Relaxed structures from a DFT study of hexafluoroacetylacetone (enol) adsorbed on bare RuO2(110)

They can include metastable forms and reference structures, such as a clean host or a free molecule. Learned potentials proposed many of the starting structures, and made any amorphous part.

A slab (C5F6H2O74Ru36, net moment 9.4 μB), relaxed in r2SCAN+rVV10 with the first 36 atoms held:
123
Lattice="11.253 0 0 -4.1649 10.4539 0 0 0 30" pbc="T T F"
O 0 0 5
O 8.683 1.742 5
O 6.114 3.484 5
O 3.544 5.227 5
O 0.975 6.969 5
O -1.594 8.711 5
O 2.367 0.725 6.229
Ru 4.341 0.871 6.229
Ru 9.967 0.871 6.229
O 6.316 1.017 6.229
O -0.202 2.467 6.229
Ru 1.772 2.613 6.229
Ru 7.398 2.613 6.229
O 3.747 2.759 6.229
O 8.481 4.21 6.229
Ru -0.797 4.356 6.229
Ru 4.829 4.356 6.229
O 1.177 4.501 6.229
O 5.911 5.952 6.229
Ru 2.26 6.098 6.229
Ru 7.886 6.098 6.229
O -1.392 6.244 6.229
O 3.342 7.694 6.229
Ru -0.31 7.84 6.229
Ru 5.316 7.84 6.229
O 7.29 7.986 6.229
O 0.773 9.436 6.229
Ru -2.879 9.582 6.229
Ru 2.747 9.582 6.229
O 4.721 9.728 6.229
O 0 0 7.457
O 8.683 1.742 7.457
O 6.114 3.484 7.457
O 3.544 5.227 7.457
O 0.975 6.969 7.457
O -1.594 8.711 7.457
O 4.339 0.866 8.108
O 1.775 2.609 8.103
O -0.797 4.359 8.101
O 7.89 6.1 8.103
O 5.318 7.841 8.103
O 2.74 9.585 8.107
Ru 5.614 0.004 9.347
Ru 3.069 1.731 9.34
Ru 0.488 3.485 9.32
Ru -2.081 5.228 9.333
Ru 6.605 6.969 9.327
Ru 4.026 8.715 9.325
Ru 11.249 0.003 9.406
O 1.974 0.146 9.388
O 6.705 1.596 9.376
Ru 8.679 1.746 9.409
O -0.598 1.892 9.373
O 4.143 3.334 9.372
Ru 6.115 3.485 9.412
O 8.088 3.634 9.373
O 1.574 5.078 9.375
Ru 3.55 5.223 9.411
O 5.523 5.373 9.37
O -0.998 6.821 9.387
Ru 0.978 6.966 9.41
O 2.953 7.112 9.377
O 7.681 8.567 9.385
Ru -1.596 8.71 9.425
O 0.38 8.856 9.389
O 5.109 10.311 9.373
O 4.347 0.887 10.613
O 1.775 2.62 10.558
O -0.796 4.354 10.57
O 7.884 6.09 10.58
O 5.313 7.838 10.556
O 2.748 9.581 10.577
O 11.217 0.027 11.334
O 8.67 1.762 11.333
O 6.117 3.494 11.338
O 3.567 5.207 11.334
O 1.005 6.942 11.341
O -1.596 8.705 11.342
Ru 1.771 2.61 12.403
Ru -0.792 4.36 12.423
Ru 7.893 6.114 12.437
Ru 5.32 7.846 12.406
Ru 2.745 9.583 12.434
O 2.334 0.737 12.532
Ru 4.333 0.851 12.544
O 7.28 7.996 12.549
O 0.783 9.42 12.528
O 6.303 0.999 12.584
O -0.194 2.491 12.627
O 3.723 2.737 12.628
O 8.5 4.243 12.641
O 1.177 4.476 12.63
O 5.932 5.981 12.634
O -1.386 6.24 12.575
O 3.372 7.706 12.596
Ru -0.263 7.813 12.574
Ru -2.923 9.617 12.562
O 4.707 9.712 12.582
Ru 9.932 0.889 12.675
Ru 7.389 2.618 12.662
Ru 4.833 4.347 12.673
Ru 2.299 6.08 12.679
O 1.041 6.941 13.747
O 11.176 0.008 13.77
O 8.668 1.753 13.797
O 6.115 3.486 13.79
O 3.573 5.222 13.809
O -1.601 8.726 13.835
O 4.222 0.667 14.513
F 2.797 9.626 14.686
F 8.018 7.085 15.142
H -3.241 9.852 15.19
C -1.576 8.82 15.257
C 0.511 10.152 15.271
F -1.194 6.452 15.511
F 6.559 1.065 15.712
C -0.173 9.083 15.719
O -2.414 9.813 15.71
C 1.97 10.275 15.666
C -2.07 7.433 15.767
H 0.314 8.37 16.368
F 2.287 9.654 16.791
F -2.307 7.447 17.073

A slab (C5F6H2O74Ru36, net moment 9.5 μB), relaxed in r2SCAN+rVV10 with the first 36 atoms held:
123
Lattice="11.253 0 0 -4.1649 10.4539 0 0 0 30" pbc="T T F"
O 0 0 5
O 8.683 1.742 5
O 6.114 3.484 5
O 3.544 5.227 5
O 0.975 6.969 5
O -1.594 8.711 5
O 2.367 0.725 6.229
Ru 4.341 0.871 6.229
Ru 9.967 0.871 6.229
O 6.316 1.017 6.229
O -0.202 2.467 6.229
Ru 1.772 2.613 6.229
Ru 7.398 2.613 6.229
O 3.747 2.759 6.229
O 8.481 4.21 6.229
Ru -0.797 4.356 6.229
Ru 4.829 4.356 6.229
O 1.177 4.501 6.229
O 5.911 5.952 6.229
Ru 2.26 6.098 6.229
Ru 7.886 6.098 6.229
O -1.392 6.244 6.229
O 3.342 7.694 6.229
Ru -0.31 7.84 6.229
Ru 5.316 7.84 6.229
O 7.29 7.986 6.229
O 0.773 9.436 6.229
Ru -2.879 9.582 6.229
Ru 2.747 9.582 6.229
O 4.721 9.728 6.229
O 0 0 7.457
O 8.683 1.742 7.457
O 6.114 3.484 7.457
O 3.544 5.227 7.457
O 0.975 6.969 7.457
O -1.594 8.711 7.457
O 4.338 0.868 8.103
O 1.773 2.61 8.101
O -0.8 4.362 8.103
O 7.889 6.105 8.109
O 5.324 7.838 8.108
O 2.744 9.58 8.104
Ru 5.623 0 9.329
Ru 3.058 1.739 9.333
Ru 0.487 3.485 9.318
Ru 9.159 5.239 9.341
Ru 6.614 6.966 9.35
Ru 4.037 8.707 9.326
Ru 11.249 0.004 9.407
O 1.973 0.148 9.388
O 6.705 1.596 9.369
Ru 8.678 1.747 9.409
O -0.6 1.893 9.371
O 4.141 3.334 9.371
Ru 6.114 3.484 9.411
O 8.085 3.636 9.37
O 1.575 5.078 9.377
Ru 3.551 5.223 9.409
O 5.525 5.372 9.373
O -0.999 6.824 9.389
Ru 0.978 6.967 9.408
O 2.954 7.111 9.377
O 7.683 8.567 9.392
Ru -1.594 8.713 9.427
O 0.381 8.857 9.386
O 5.109 10.311 9.375
O 4.346 0.88 10.585
O 1.772 2.616 10.565
O -0.801 4.351 10.555
O 7.88 6.079 10.617
O 5.314 7.84 10.58
O 2.75 9.585 10.557
O 11.215 0.03 11.334
O 8.658 1.766 11.333
O 6.116 3.478 11.338
O 3.572 5.205 11.33
O 1.004 6.948 11.339
O -1.589 8.717 11.344
Ru 4.333 0.853 12.444
Ru 1.768 2.607 12.416
Ru -0.794 4.359 12.4
Ru 5.318 7.84 12.438
Ru 2.743 9.576 12.406
Ru 7.901 6.123 12.547
O -1.358 6.234 12.542
O 7.28 8.005 12.524
O 2.357 0.731 12.561
O 6.296 0.988 12.635
O -0.202 2.493 12.626
O 3.728 2.725 12.639
O 8.508 4.236 12.64
O 1.173 4.473 12.616
O 5.933 5.972 12.605
O 3.355 7.708 12.585
Ru -0.262 7.809 12.58
O 0.787 9.426 12.559
Ru -2.931 9.614 12.563
O 4.689 9.717 12.594
Ru 9.925 0.891 12.674
Ru 7.394 2.623 12.675
Ru 4.842 4.351 12.668
Ru 2.297 6.074 12.669
O 11.181 0.03 13.74
O 1.041 6.922 13.742
O 8.655 1.749 13.811
O 6.114 3.481 13.799
O 3.564 5.206 13.799
O -1.598 8.741 13.834
O 8.093 6.363 14.538
F 5.26 7.795 14.69
F 4.105 0.069 15.056
C 7.562 7.326 15.263
C -1.652 8.731 15.252
F 2.053 0.617 15.487
H -0.995 6.96 15.54
C 6.107 7.147 15.648
F 5.723 5.889 15.665
C -3.059 8.434 15.692
C -1.187 10.137 15.729
O -0.705 7.858 15.754
H -3.574 9.137 16.331
F 5.774 7.73 16.79
F -0.903 10.155 17.023

A slab (C5F6H2O74Ru36, net moment 9.2 μB), relaxed in r2SCAN+rVV10 with the first 36 atoms held:
123
Lattice="11.253 0 0 -4.1649 10.4539 0 0 0 30" pbc="T T F"
O 0 0 5
O 8.683 1.742 5
O 6.114 3.484 5
O 3.544 5.227 5
O 0.975 6.969 5
O -1.594 8.711 5
O 2.367 0.725 6.229
Ru 4.341 0.871 6.229
Ru 9.967 0.871 6.229
O 6.316 1.017 6.229
O -0.202 2.467 6.229
Ru 1.772 2.613 6.229
Ru 7.398 2.613 6.229
O 3.747 2.759 6.229
O 8.481 4.21 6.229
Ru -0.797 4.356 6.229
Ru 4.829 4.356 6.229
O 1.177 4.501 6.229
O 5.911 5.952 6.229
Ru 2.26 6.098 6.229
Ru 7.886 6.098 6.229
O -1.392 6.244 6.229
O 3.342 7.694 6.229
Ru -0.31 7.84 6.229
Ru 5.316 7.84 6.229
O 7.29 7.986 6.229
O 0.773 9.436 6.229
Ru -2.879 9.582 6.229
Ru 2.747 9.582 6.229
O 4.721 9.728 6.229
O 0 0 7.457
O 8.683 1.742 7.457
O 6.114 3.484 7.457
O 3.544 5.227 7.457
O 0.975 6.969 7.457
O -1.594 8.711 7.457
O 4.347 0.874 8.103
O 1.783 2.616 8.102
O -0.781 4.363 8.099
O 7.886 6.115 8.102
O 5.316 7.856 8.111
O 2.75 9.587 8.107
Ru 5.63 0.003 9.332
Ru 3.064 1.745 9.331
Ru 0.498 3.488 9.324
O 8.092 3.64 9.345
Ru -2.081 5.239 9.313
Ru 6.597 6.982 9.337
Ru 4.04 8.714 9.347
Ru 0.006 0.01 9.404
O 1.981 0.153 9.378
O 6.71 1.602 9.375
Ru 8.684 1.755 9.403
O -0.593 1.899 9.362
O 4.146 3.342 9.38
Ru 6.119 3.492 9.405
O 1.577 5.088 9.397
Ru 3.553 5.233 9.412
O 5.524 5.381 9.357
O -0.995 6.831 9.393
Ru 0.979 6.98 9.418
O 2.955 7.12 9.377
O 7.685 8.573 9.395
Ru -1.589 8.719 9.434
O 0.384 8.865 9.38
O 5.117 10.317 9.395
O -0.794 4.352 10.547
O 7.881 6.067 10.545
O 4.346 0.871 10.581
O 1.78 2.61 10.577
O 5.29 7.838 10.608
O 2.742 9.582 10.586
O 0.026 0.083 11.326
O 8.673 1.796 11.32
O 6.135 3.504 11.329
O 3.587 5.239 11.332
O 1.025 7.02 11.362
O -1.561 8.742 11.362
Ru 4.369 0.885 12.434
Ru 1.804 2.622 12.431
Ru -0.76 4.377 12.397
Ru 7.938 6.146 12.414
O 7.307 8.033 12.371
Ru 2.766 9.599 12.439
O -1.341 6.247 12.478
Ru 5.358 7.872 12.525
Ru 9.947 0.932 12.639
O 6.324 1.02 12.63
O -0.168 2.519 12.617
O 3.765 2.755 12.626
O 8.529 4.273 12.613
O 1.206 4.492 12.593
O 5.974 5.99 12.568
Ru -0.271 7.815 12.625
Ru -2.912 9.621 12.578
O 4.722 9.753 12.576
O 2.407 0.735 12.681
Ru 7.416 2.661 12.668
Ru 4.871 4.385 12.659
Ru 2.32 6.109 12.673
O 3.39 7.734 12.669
O 0.78 9.462 12.691
O 11.214 0.083 13.704
O 1.039 6.938 13.749
O 8.686 1.808 13.784
O 6.144 3.523 13.797
O 3.602 5.228 13.79
O -1.851 8.467 13.963
O 8.002 6.575 14.487
H 7.017 6.766 14.606
O 5.74 7.738 14.576
C -2.57 7.785 14.96
C 6.343 8.597 15.384
F 4.355 9.878 15.398
F -0.858 6.208 15.493
C 7.668 8.658 15.631
C -1.56 7.228 15.999
C 5.379 9.47 16.172
H -3.206 9.395 16.325
F -0.708 8.184 16.381
F 10.13 0.103 16.685
F -2.204 6.78 17.081
F 4.846 8.771 17.188

A slab (C5F6H2O74Ru36, net moment 9.3 μB), relaxed in r2SCAN+rVV10 with the first 36 atoms held:
123
Lattice="11.253 0 0 -4.1649 10.4539 0 0 0 30" pbc="T T F"
O 0 0 5
O 8.683 1.742 5
O 6.114 3.484 5
O 3.544 5.227 5
O 0.975 6.969 5
O -1.594 8.711 5
O 2.367 0.725 6.229
Ru 4.341 0.871 6.229
Ru 9.967 0.871 6.229
O 6.316 1.017 6.229
O -0.202 2.467 6.229
Ru 1.772 2.613 6.229
Ru 7.398 2.613 6.229
O 3.747 2.759 6.229
O 8.481 4.21 6.229
Ru -0.797 4.356 6.229
Ru 4.829 4.356 6.229
O 1.177 4.501 6.229
O 5.911 5.952 6.229
Ru 2.26 6.098 6.229
Ru 7.886 6.098 6.229
O -1.392 6.244 6.229
O 3.342 7.694 6.229
Ru -0.31 7.84 6.229
Ru 5.316 7.84 6.229
O 7.29 7.986 6.229
O 0.773 9.436 6.229
Ru -2.879 9.582 6.229
Ru 2.747 9.582 6.229
O 4.721 9.728 6.229
O 0 0 7.457
O 8.683 1.742 7.457
O 6.114 3.484 7.457
O 3.544 5.227 7.457
O 0.975 6.969 7.457
O -1.594 8.711 7.457
O 4.341 0.867 8.109
O 1.775 2.613 8.104
O -0.796 4.359 8.101
O 7.888 6.098 8.101
O 5.313 7.837 8.104
O 2.741 9.58 8.108
Ru 3.065 1.737 9.335
Ru 0.488 3.486 9.324
Ru -2.081 5.228 9.328
Ru 6.601 6.967 9.325
Ru 4.022 8.714 9.332
Ru 1.46 10.452 9.34
Ru 11.249 0.002 9.408
O 1.972 0.146 9.38
O 6.71 1.592 9.371
Ru 8.683 1.742 9.409
O -0.596 1.891 9.37
O 4.144 3.336 9.379
Ru 6.119 3.481 9.411
O 8.092 3.63 9.373
O 1.572 5.079 9.38
Ru 3.546 5.224 9.41
O 5.521 5.37 9.38
O -1.003 6.823 9.382
Ru 0.973 6.967 9.424
O 2.948 7.113 9.386
O 7.679 8.567 9.374
Ru -1.599 8.711 9.411
O 0.377 8.857 9.388
O 5.11 10.307 9.369
O 4.335 0.873 10.593
O 1.769 2.614 10.562
O -0.797 4.355 10.571
O 7.887 6.097 10.572
O 5.316 7.836 10.561
O 2.756 9.583 10.586
O 11.231 0.009 11.331
O 8.687 1.744 11.334
O 6.139 3.476 11.333
O 3.563 5.211 11.343
O 0.961 6.944 11.341
O -1.632 8.711 11.341
Ru 1.775 2.609 12.412
Ru -0.798 4.351 12.423
Ru 7.884 6.095 12.425
Ru 5.307 7.832 12.412
Ru 4.338 0.851 12.485
O 3.342 7.681 12.547
O 0.756 9.42 12.496
Ru 2.728 9.568 12.476
O 2.359 0.742 12.579
O 6.308 0.99 12.56
O -0.191 2.486 12.629
O 3.734 2.739 12.57
O 8.497 4.224 12.636
O 1.172 4.488 12.61
O 5.929 5.961 12.623
Ru 2.289 6.073 12.595
O -1.401 6.23 12.621
Ru -0.346 7.859 12.586
O 7.262 7.966 12.626
O 4.704 9.699 12.584
Ru 9.958 0.862 12.663
Ru 7.4 2.594 12.656
Ru 4.846 4.329 12.661
Ru -2.908 9.599 12.666
O 3.588 5.208 13.738
O -1.634 8.744 13.737
O 11.233 0.017 13.792
O 8.672 1.713 13.794
O 6.122 3.449 13.792
O 0.975 6.972 13.888
O 4.363 0.878 14.542
O 2.628 9.489 14.543
H 1.365 7.552 14.557
C 2.914 10.33 15.445
C 5.077 1.348 15.457
F 5.039 9.269 15.521
F 3.375 2.995 15.658
C 6.36 0.98 15.877
C 4.355 2.396 16.336
C 4.162 9.95 16.268
H 6.787 1.553 16.688
F 8.95 0.556 16.785
F 5.189 3.336 16.791
F 3.79 9.149 17.285
F 3.806 1.781 17.4

The free adsorbate (C5F6H2O2), relaxed in r2SCAN+rVV10:
15
C5F6H2O2
O 0.536 2.202 -0.553
C 0.981 1.106 -0.314
C 0.23 -0.095 0.023
C -1.113 -0.142 0.085
O -1.907 0.902 -0.138
C -1.838 -1.416 0.467
F -1.053 -2.486 0.472
F -2.855 -1.636 -0.395
F -2.389 -1.289 1.688
C 2.516 0.877 -0.355
F 2.823 -0.061 -1.275
F 3.175 1.986 -0.651
F 2.955 0.425 0.837
H 0.773 -1.005 0.228
H -2.834 0.633 -0.12

A slab (C5F6H2O74Ru36, net moment 5 μB), relaxed in rev-vdW-DF2 with the first 36 atoms held:
123
Lattice="11.316 0 0 -4.1882 10.5124 0 0 0 30.168" pbc="T T F"
O 0 0 5.028
O 8.732 1.752 5.028
O 6.148 3.503 5.028
O 3.564 5.256 5.028
O 0.981 7.008 5.028
O -1.603 8.76 5.028
O 2.38 0.729 6.264
Ru 4.365 0.876 6.264
Ru 10.023 0.876 6.264
O 6.351 1.023 6.264
O -0.203 2.481 6.264
Ru 1.782 2.628 6.264
Ru 7.439 2.628 6.264
O 3.768 2.775 6.264
O 8.528 4.234 6.264
Ru -0.802 4.38 6.264
Ru 4.856 4.38 6.264
O 1.184 4.526 6.264
O 5.944 5.985 6.264
Ru 2.273 6.132 6.264
Ru 7.93 6.132 6.264
O -1.4 6.279 6.264
O 3.361 7.737 6.264
Ru -0.312 7.884 6.264
Ru 5.346 7.884 6.264
O 7.331 8.031 6.264
O 0.777 9.489 6.264
Ru -2.895 9.636 6.264
Ru 2.762 9.636 6.264
O 4.747 9.783 6.264
O 0 0 7.499
O 8.732 1.752 7.499
O 6.148 3.503 7.499
O 3.564 5.256 7.499
O 0.981 7.008 7.499
O -1.603 8.76 7.499
O 4.368 0.875 8.168
O 1.784 2.629 8.162
O -0.8 4.383 8.159
O 7.934 6.134 8.158
O 5.348 7.889 8.159
O 2.761 9.641 8.165
Ru 0.003 0.003 9.449
Ru 5.649 0.006 9.392
O 1.987 0.141 9.431
O 6.75 1.616 9.431
Ru 3.088 1.746 9.387
O -0.603 1.895 9.427
O 4.171 3.365 9.427
Ru 0.493 3.507 9.372
O 8.129 3.647 9.426
O 1.586 5.12 9.428
Ru -2.091 5.258 9.378
O 5.548 5.399 9.421
O -0.999 6.871 9.434
Ru 6.642 7.01 9.372
O 2.962 7.15 9.427
O 7.735 8.622 9.431
Ru 4.051 8.767 9.375
O 0.377 8.903 9.433
O 5.149 10.378 9.43
Ru 8.73 1.756 9.453
Ru 6.149 3.508 9.454
Ru 3.568 5.257 9.451
Ru 0.982 7.01 9.453
Ru -1.602 8.761 9.457
O 4.371 0.891 10.65
O 1.79 2.633 10.595
O -0.799 4.384 10.607
O 7.932 6.131 10.606
O 5.349 7.887 10.594
O 2.762 9.637 10.614
O 11.3 0.023 11.386
O 8.724 1.772 11.384
O 6.151 3.517 11.385
O 3.577 5.253 11.38
O 1.005 6.996 11.396
O -1.593 8.758 11.391
Ru 1.79 2.629 12.467
Ru -0.794 4.391 12.487
Ru 7.937 6.151 12.482
Ru 5.357 7.895 12.47
Ru 2.767 9.646 12.494
O 2.373 0.749 12.562
Ru 4.368 0.868 12.587
O 6.341 1.007 12.602
O -0.178 2.51 12.63
O 3.745 2.756 12.639
O 8.554 4.273 12.639
O 1.177 4.506 12.64
O 5.967 6.025 12.638
O -1.404 6.276 12.602
O 3.394 7.767 12.616
Ru -0.274 7.872 12.644
O 7.33 8.036 12.581
O 0.798 9.494 12.574
Ru -2.92 9.67 12.628
O 4.742 9.767 12.598
Ru 10.014 0.889 12.69
Ru 7.437 2.64 12.685
Ru 4.853 4.385 12.705
Ru 2.305 6.127 12.702
O 1.013 7.005 13.749
O 8.742 1.774 13.776
O 6.152 3.522 13.771
O 3.582 5.274 13.825
O 7.094 10.503 13.798
O -1.609 8.787 13.926
O 4.256 0.713 14.573
F 2.834 9.692 14.776
H -3.23 10.02 15.255
C 0.533 10.262 15.341
F 7.982 7.302 15.4
C -1.575 8.949 15.358
F -1.293 6.558 15.644
C 1.998 10.38 15.743
F 6.627 1.117 15.767
C -0.16 9.196 15.803
O -2.384 9.991 15.769
C -2.11 7.598 15.936
H 0.325 8.475 16.457
F 2.304 9.775 16.894
F -2.248 7.654 17.268

A slab (C5F6H2O74Ru36, net moment 7.1 μB), relaxed in vdW-DF2 with the first 36 atoms held:
123
Lattice="11.6063 0 0 -4.2956 10.7821 0 0 0 30.942" pbc="T T F"
O 0 0 5.157
O 8.956 1.797 5.157
O 6.306 3.593 5.157
O 3.655 5.391 5.157
O 1.006 7.188 5.157
O -1.644 8.985 5.157
O 2.441 0.748 6.425
Ru 4.477 0.898 6.425
Ru 10.28 0.898 6.425
O 6.514 1.049 6.425
O -0.208 2.545 6.425
Ru 1.828 2.695 6.425
Ru 7.63 2.695 6.425
O 3.865 2.846 6.425
O 8.747 4.342 6.425
Ru -0.822 4.493 6.425
Ru 4.981 4.493 6.425
O 1.214 4.642 6.425
O 6.097 6.139 6.425
Ru 2.331 6.29 6.425
Ru 8.134 6.29 6.425
O -1.436 6.44 6.425
O 3.447 7.936 6.425
Ru -0.32 8.086 6.425
Ru 5.483 8.086 6.425
O 7.519 8.237 6.425
O 0.797 9.732 6.425
Ru -2.969 9.883 6.425
Ru 2.833 9.883 6.425
O 4.869 10.034 6.425
O 0 0 7.691
O 8.956 1.797 7.691
O 6.306 3.593 7.691
O 3.655 5.391 7.691
O 1.006 7.188 7.691
O -1.644 8.985 7.691
O 4.477 0.893 8.38
O 1.827 2.693 8.372
O -0.823 4.493 8.369
O 8.135 6.289 8.369
O 5.484 8.088 8.37
O 2.829 9.884 8.376
Ru 5.791 0.002 9.641
Ru 3.164 1.786 9.636
Ru 0.503 3.594 9.617
Ru -2.147 5.39 9.625
Ru 6.81 7.187 9.619
Ru 4.152 8.988 9.62
Ru -0.001 0.001 9.691
O 2.036 0.143 9.68
O 6.918 1.651 9.674
Ru 8.952 1.798 9.696
O -0.619 1.944 9.668
O 4.274 3.444 9.669
Ru 6.304 3.594 9.697
O 8.337 3.74 9.671
O 1.623 5.243 9.667
Ru 3.657 5.388 9.695
O 5.69 5.537 9.667
O -1.029 7.041 9.678
Ru 1.005 7.186 9.694
O 3.039 7.333 9.67
O 7.928 8.838 9.676
Ru -1.646 8.983 9.71
O 0.385 9.13 9.681
O 5.274 10.637 9.668
O 4.479 0.908 10.933
O 1.832 2.696 10.879
O -0.821 4.492 10.891
O 8.134 6.287 10.89
O 5.484 8.086 10.879
O 2.833 9.88 10.897
O 11.582 0.016 11.671
O 8.948 1.806 11.67
O 6.302 3.601 11.674
O 3.664 5.38 11.671
O 1.025 7.166 11.679
O -1.644 8.977 11.696
Ru 1.829 2.689 12.794
Ru -0.82 4.497 12.813
Ru 8.137 6.302 12.809
Ru 5.488 8.091 12.798
Ru 2.832 9.884 12.818
O 2.418 0.76 12.897
Ru 4.475 0.88 12.918
O 6.499 1.026 12.931
O -1.44 6.434 12.941
O 7.513 8.24 12.926
O 0.812 9.72 12.899
O 4.857 10.007 12.947
Ru 10.262 0.907 13.044
O -0.187 2.57 12.976
Ru 7.622 2.699 13.007
O 3.831 2.82 12.979
O 8.767 4.373 12.971
Ru 4.974 4.488 13.036
O 1.202 4.612 12.984
O 6.116 6.176 12.978
Ru 2.358 6.277 13.048
O 3.478 7.958 12.957
Ru -0.276 8.059 12.968
Ru -3.011 9.919 12.955
O 8.962 1.802 14.142
O 6.3 3.601 14.121
O 1.047 7.168 14.121
O 3.663 5.4 14.183
O 7.258 10.779 14.159
O -1.652 9.011 14.296
O 4.362 0.715 14.952
F 2.857 9.937 15.169
C -1.593 9.191 15.743
H -3.289 10.22 15.732
C 0.528 10.527 15.731
F 8.208 7.566 15.876
F -1.338 6.772 16.042
C 1.996 10.651 16.146
F 6.748 1.128 16.156
C -0.17 9.456 16.182
O -2.408 10.253 16.163
C -2.13 7.847 16.36
H 0.309 8.742 16.835
F 2.305 10.051 17.316
F -2.212 7.913 17.715

A slab (C5F6H2O74Ru36, net moment 3.6 μB), relaxed in rev-vdW-DF2 with the first 36 atoms held:
123
Lattice="11.316 0 0 -4.1882 10.5124 0 0 0 30.168" pbc="T T F"
O 0 0 5.028
O 8.732 1.752 5.028
O 6.148 3.503 5.028
O 3.564 5.256 5.028
O 0.981 7.008 5.028
O -1.603 8.76 5.028
O 2.38 0.729 6.264
Ru 4.365 0.876 6.264
Ru 10.023 0.876 6.264
O 6.351 1.023 6.264
O -0.203 2.481 6.264
Ru 1.782 2.628 6.264
Ru 7.439 2.628 6.264
O 3.768 2.775 6.264
O 8.528 4.234 6.264
Ru -0.802 4.38 6.264
Ru 4.856 4.38 6.264
O 1.184 4.526 6.264
O 5.944 5.985 6.264
Ru 2.273 6.132 6.264
Ru 7.93 6.132 6.264
O -1.4 6.279 6.264
O 3.361 7.737 6.264
Ru -0.312 7.884 6.264
Ru 5.346 7.884 6.264
O 7.331 8.031 6.264
O 0.777 9.489 6.264
Ru -2.895 9.636 6.264
Ru 2.762 9.636 6.264
O 4.747 9.783 6.264
O 0 0 7.499
O 8.732 1.752 7.499
O 6.148 3.503 7.499
O 3.564 5.256 7.499
O 0.981 7.008 7.499
O -1.603 8.76 7.499
O 4.367 0.874 8.166
O 1.783 2.625 8.161
O -0.802 4.381 8.158
O 7.93 6.131 8.158
O 5.345 7.883 8.161
O 2.759 9.636 8.166
Ru 5.658 0 9.385
Ru 11.314 -0.001 9.447
O 1.982 0.136 9.431
O 6.752 1.61 9.424
Ru 3.082 1.746 9.383
O -0.605 1.891 9.426
O 4.167 3.364 9.426
Ru 0.488 3.503 9.372
Ru 6.149 3.503 9.446
O 8.13 3.642 9.428
O 1.581 5.115 9.426
Ru -2.094 5.256 9.377
O 5.542 5.395 9.429
O -1 6.866 9.428
Ru 6.638 7.006 9.373
O 2.958 7.148 9.432
O 7.731 8.619 9.425
Ru 4.046 8.765 9.381
O 0.378 8.899 9.433
O 5.145 10.373 9.425
Ru 8.732 1.752 9.459
Ru 3.562 5.255 9.455
Ru 0.979 7.006 9.451
Ru -1.604 8.757 9.454
O 4.362 0.872 10.625
O 1.779 2.629 10.596
O -0.806 4.376 10.607
O 7.934 6.133 10.607
O 5.341 7.879 10.596
O 2.769 9.639 10.624
O 11.303 0.001 11.376
O 8.735 1.751 11.389
O 6.16 3.499 11.373
O 3.571 5.241 11.394
O 0.974 6.994 11.389
O -1.63 8.758 11.393
Ru 4.368 0.855 12.543
Ru 1.784 2.627 12.472
Ru -0.805 4.372 12.483
Ru 7.931 6.13 12.485
Ru 5.334 7.879 12.472
Ru 2.742 9.63 12.54
O 2.385 0.755 12.599
O 6.333 1 12.595
O -0.184 2.497 12.638
O 3.747 2.75 12.579
O 8.536 4.254 12.637
O 1.165 4.508 12.628
O 5.961 6.003 12.632
O -1.406 6.252 12.635
O 3.363 7.745 12.582
O 7.302 8.006 12.637
O 0.779 9.486 12.56
O 4.733 9.746 12.601
Ru 10.027 0.857 12.693
Ru 7.416 2.628 12.688
Ru 4.873 4.354 12.685
Ru 2.285 6.123 12.662
Ru -0.325 7.89 12.657
Ru -2.916 9.653 12.691
O 8.718 1.733 13.745
O 3.575 5.245 13.725
O -1.617 8.763 13.729
O 0.001 0.002 13.824
O 6.131 3.482 13.848
O 0.972 6.995 14.013
O 4.348 0.97 14.592
H 1.402 7.62 14.63
O 2.762 9.552 14.603
C 5.074 1.362 15.546
C 2.912 10.365 15.572
F 3.39 3.039 15.838
F 5.115 9.474 15.806
C 6.352 0.957 15.971
C 4.341 2.351 16.495
C 4.057 9.917 16.516
H 6.733 1.486 16.843
F 5.185 3.238 17.062
F 8.675 0.384 17.336
F 3.621 8.887 17.287
F 3.737 1.658 17.494
